Relaxed structures from a DFT study of the aqueous equilibrium [Hf(OH)6]²⁻ + C6H6O2 ⇌ [Hf(C6H4O2)(OH)4]²⁻ + 2 H2O; ligand, in any protonation state: catecholate

They can include metastable forms and fragments. Learned potentials proposed many of the starting structures.

A dissolved species (6 C, 8 H, 1 Hf and 6 O atoms, charge -2, singlet), relaxed in B3LYP-D4 in a continuum of water:
21
pbc="F F F"
Hf 0.186 -1.225 -1.73
O -0.01 0.831 -1.077
C -0.093 1.047 0.244
C -0.219 2.31 0.833
C -0.305 2.435 2.231
C -0.263 1.298 3.041
C -0.134 0.021 2.462
C -0.047 -0.117 1.073
O 0.081 -1.288 0.433
H -0.249 3.195 0.19
H -0.404 3.427 2.68
H -0.331 1.393 4.129
H -0.099 -0.875 3.088
O 0.018 -0.632 -3.715
O 0.573 -3.266 -1.797
O 2.276 -0.968 -1.815
O -1.886 -1.601 -1.812
H -0.861 -0.481 -4.088
H 1.477 -3.578 -1.657
H 2.619 -0.069 -1.724
H -2.328 -1.858 -0.991

A dissolved species (6 C, 10 H, 1 Hf and 7 O atoms, charge -2, singlet), relaxed in B3LYP-D4 in a continuum of water:
24
pbc="F F F"
Hf 0.077 1.707 1.497
O 2.028 -0.787 -0.567
C 0.815 -1.184 -1.045
C 0.711 -2.448 -1.636
C -0.502 -2.901 -2.169
C -1.63 -2.078 -2.108
C -1.536 -0.811 -1.52
C -0.324 -0.329 -0.988
O -0.235 0.89 -0.457
H 1.604 -3.078 -1.669
H -0.56 -3.893 -2.625
H -2.587 -2.417 -2.514
H -2.409 -0.154 -1.471
O 0.551 2.408 3.399
O 2.132 1.075 1.259
O -0.338 -0.224 2.19
O -1.912 2.329 1.751
O 0.483 3.513 0.525
H 2.742 1.765 0.965
H -0.561 -0.944 1.584
H -2.522 1.732 2.205
H 0.544 3.573 -0.437
H 1.444 2.27 3.742
H 1.987 -0.016 0.09

A dissolved species (6 C, 10 H, 1 Hf and 7 O atoms, charge -2, singlet), relaxed in B3LYP-D4 in a continuum of water:
24
pbc="F F F"
Hf 0.832 0.281 1.442
O -1.167 -0.329 0.761
C -1.371 -0.463 -0.554
C -2.586 -0.845 -1.137
C -2.695 -0.959 -2.535
C -1.591 -0.691 -3.349
C -0.365 -0.307 -2.775
C -0.244 -0.19 -1.385
O 0.874 0.166 -0.746
H -3.444 -1.052 -0.491
H -3.647 -1.258 -2.981
H -1.675 -0.78 -4.436
H 0.505 -0.097 -3.405
O 2.237 0.795 2.986
O 3.053 0.868 0.59
O 0.385 2.328 1.155
O -0.31 0.035 3.195
O 1.571 -1.698 1.384
H 1.853 0.732 3.871
H -1.21 -0.244 2.977
H 3.427 1.244 1.407
H 1.955 -2.055 2.195
H 0.574 2.929 1.888
H 3.036 1.589 -0.058

A dissolved species (6 C, 8 H, 1 Hf and 6 O atoms, charge -2, singlet), relaxed in B3LYP-D4 in a continuum of water:
21
pbc="F F F"
Hf -1.742 -0.662 -0.892
O 0.103 -1.286 0.057
C 0.892 -0.321 0.552
C 2.129 -0.546 1.167
C 2.884 0.536 1.657
C 2.402 1.841 1.533
C 1.16 2.081 0.918
C 0.4 1.015 0.426
O -0.791 1.145 -0.178
H 2.498 -1.572 1.259
H 3.85 0.348 2.134
H 2.988 2.682 1.914
H 0.775 3.1 0.816
O -2.898 -0.718 0.854
O -3.214 0.445 -1.855
O -0.743 -0.669 -2.75
O -2.293 -2.659 -1.16
H -3.565 -1.402 0.999
H -3.035 0.813 -2.73
H 0.139 -1.064 -2.783
H -1.938 -3.11 -1.938

A dissolved species (6 C, 8 H, 1 Hf and 6 O atoms, charge -2, singlet), relaxed in B3LYP-D4 in a continuum of water:
21
pbc="F F F"
Hf -0.35 1.873 0.798
O -1.145 -0.139 0.798
C -0.459 -1.07 0.118
C -0.84 -2.411 0.008
C -0.053 -3.313 -0.731
C 1.115 -2.874 -1.357
C 1.51 -1.528 -1.255
C 0.735 -0.62 -0.525
O 1.031 0.679 -0.371
H -1.758 -2.745 0.502
H -0.362 -4.359 -0.812
H 1.728 -3.575 -1.932
H 2.424 -1.175 -1.742
O -2.038 2.581 1.779
O -1.315 2.442 -0.99
O 0.931 3.516 0.662
O 0.577 1.472 2.633
H 1.094 2.142 3.1
H -2.826 2.811 1.269
H 0.87 4.062 -0.134
H -0.87 2.232 -1.822

A dissolved species (6 C, 10 H, 1 Hf and 7 O atoms, charge -2, singlet), relaxed in B3LYP-D4 in a continuum of water:
24
pbc="F F F"
Hf 2.064 -0.296 -0.902
O -1.661 -0.992 -1.203
C -1.759 -0.364 0.001
C -3.004 0.138 0.397
C -3.17 0.77 1.635
C -2.073 0.904 2.492
C -0.825 0.402 2.107
C -0.637 -0.247 0.872
O 0.55 -0.75 0.525
H -3.847 0.028 -0.291
H -4.151 1.156 1.922
H -2.184 1.399 3.461
H 0.04 0.494 2.77
O 2.888 -2.155 -0.407
O 1.098 1.563 -1.101
O 3.321 0.063 -2.517
O 3.444 0.583 0.418
O 0.685 -1.206 -2.292
H 3.396 1.542 0.529
H 0.635 -0.843 -3.187
H 0.31 1.763 -0.578
H 3.048 -0.186 -3.41
H 2.543 -2.695 0.315
H -0.71 -1.07 -1.553

A dissolved species (6 C, 8 H, 1 Hf and 6 O atoms, charge -2, singlet), relaxed in B3LYP-D4 in a continuum of water:
21
pbc="F F F"
Hf -0.937 1.744 0.793
O 0.702 1.081 -0.462
C 0.796 -0.236 -0.698
C 1.801 -0.834 -1.467
C 1.815 -2.228 -1.655
C 0.826 -3.025 -1.075
C -0.191 -2.437 -0.3
C -0.217 -1.052 -0.105
O -1.146 -0.404 0.614
H 2.572 -0.201 -1.917
H 2.607 -2.684 -2.257
H 0.835 -4.109 -1.221
H -0.971 -3.053 0.158
O -0.175 3.677 0.823
O 0.146 1.437 2.579
O -2.751 1.85 1.806
O -2.079 2.202 -0.91
H 0.211 0.532 2.912
H 0.563 3.888 1.41
H -2.758 1.649 2.751
H -1.65 2.204 -1.777

A dissolved species (6 C, 8 H, 1 Hf and 6 O atoms, charge -2, singlet), relaxed in B3LYP-D4 in a continuum of water:
21
pbc="F F F"
Hf -0.832 1.7 0.799
O 0.871 1.021 -0.35
C 0.945 -0.29 -0.624
C 1.984 -0.893 -1.34
C 1.969 -2.279 -1.578
C 0.916 -3.062 -1.099
C -0.135 -2.469 -0.376
C -0.132 -1.091 -0.132
O -1.084 -0.438 0.549
H 2.805 -0.271 -1.71
H 2.787 -2.74 -2.139
H 0.904 -4.14 -1.283
H -0.963 -3.074 0.004
O -0.223 3.673 0.544
O 0.309 1.481 2.546
O -2.491 1.772 2.069
O -2.072 2.076 -0.857
H -0.041 1.751 3.405
H 0.51 4.001 1.082
H -3.356 1.891 1.655
H -2.671 1.383 -1.164

A dissolved species with 12 outer waters (6 C, 32 H, 1 Hf and 18 O atoms, charge -2, singlet), relaxed in B3LYP-D4 in a continuum of water:
57
pbc="F F F"
Hf -0.18 -0.365 -0.148
O -0.307 1.744 0.31
C -0.386 2.092 1.61
C -0.502 3.408 2.063
C -0.577 3.67 3.442
C -0.538 2.618 4.361
C -0.421 1.291 3.915
C -0.343 1.021 2.546
O -0.223 -0.214 2.021
H -0.536 4.222 1.334
H -0.669 4.702 3.792
H -0.598 2.823 5.433
H -0.389 0.46 4.625
O -0.302 0.108 -2.157
O -0.089 -2.46 -0.038
O 1.909 -0.37 -0.179
O -2.3 -0.596 -0.103
H -1.14 0.37 -2.588
H 0.777 -2.817 0.23
H 2.407 0.394 0.178
H -2.644 -1.03 0.692
O -3.241 -1.872 -2.268
H -2.538 -2.539 -2.42
H -2.94 -1.426 -1.427
O 3.111 -1.039 -2.524
H 2.71 -0.818 -1.642
H 2.369 -1.468 -3.002
O 1.597 3.185 -0.99
H 1.753 2.65 -1.804
H 0.837 2.723 -0.554
O 0.684 -1.894 -3.735
H 0.309 -1.143 -3.208
H 0.213 -2.668 -3.36
O -3.063 1.896 -0.733
H -2.182 2.27 -0.546
H -2.929 0.956 -0.432
O -2.857 0.72 -3.316
H -3.07 -0.21 -3.077
H -3.03 1.226 -2.491
O 3.263 1.947 0.792
H 4.181 1.983 0.486
H 2.753 2.489 0.137
O -0.983 -3.619 -2.269
H -0.644 -3.255 -1.399
H -1.049 -4.578 -2.15
O 1.788 1.48 -3.194
H 0.97 1.023 -2.861
H 2.466 0.786 -3.079
O -1.673 -2.679 2.26
H -1.177 -2.805 1.418
H -1.368 -1.786 2.51
O 2.732 -2.663 1.012
H 2.533 -1.809 0.546
H 2.357 -2.506 1.906
O 1.456 -1.846 3.395
H 0.826 -1.249 2.913
H 0.891 -2.538 3.77

A dissolved species with 12 outer waters (6 C, 32 H, 1 Hf and 18 O atoms, charge -2, singlet), relaxed in B3LYP-D4 in a continuum of water:
57
pbc="F F F"
Hf 0.144 -0.547 -0.496
O -0.257 1.57 -0.001
C -1.01 1.785 1.094
C -1.499 3.036 1.482
C -2.295 3.149 2.638
C -2.596 2.016 3.398
C -2.102 0.756 3.018
C -1.308 0.635 1.875
O -0.789 -0.523 1.433
H -1.258 3.916 0.88
H -2.677 4.129 2.935
H -3.218 2.105 4.292
H -2.331 -0.137 3.605
O 0.759 0.073 -2.414
O 0.48 -2.568 -0.469
O 2.12 -0.268 0.218
O -1.742 -0.813 -1.363
H 0.039 0.203 -3.048
H 1.329 -3.006 -0.265
H 2.39 0.661 0.323
H -2.407 -1.229 -0.782
O 3.034 -3.775 0.073
H 3.498 -3.083 -0.471
H 3.336 -4.633 -0.258
O -0.607 3.228 -2.104
H -0.474 2.679 -1.288
H 0.24 3.125 -2.575
O -1.272 -3.839 1.148
H -0.893 -3.519 1.994
H -0.654 -3.429 0.483
O 4 -1.591 -1.185
H 3.342 -1.053 -0.661
H 3.64 -1.559 -2.1
O 2.117 2.357 -2.719
H 1.679 1.463 -2.631
H 2.795 2.254 -3.403
O 2.677 -2.013 2.258
H 2.479 -1.309 1.586
H 2.879 -2.789 1.699
O -4.177 2.188 -0.242
H -3.683 1.923 -1.057
H -3.479 2.424 0.391
O 0.054 -2.358 3.22
H 1.006 -2.341 2.969
H -0.324 -1.652 2.636
O -2.755 1.401 -2.489
H -2.008 2.038 -2.495
H -2.372 0.566 -2.095
O -3.445 -2.185 0.627
H -3.393 -1.477 1.287
H -2.691 -2.785 0.856
O 2.669 -1.387 -3.629
H 1.944 -0.84 -3.215
H 3.096 -0.794 -4.265
O 2.245 2.728 0.071
H 1.317 2.4 0.131
H 2.407 2.697 -0.896
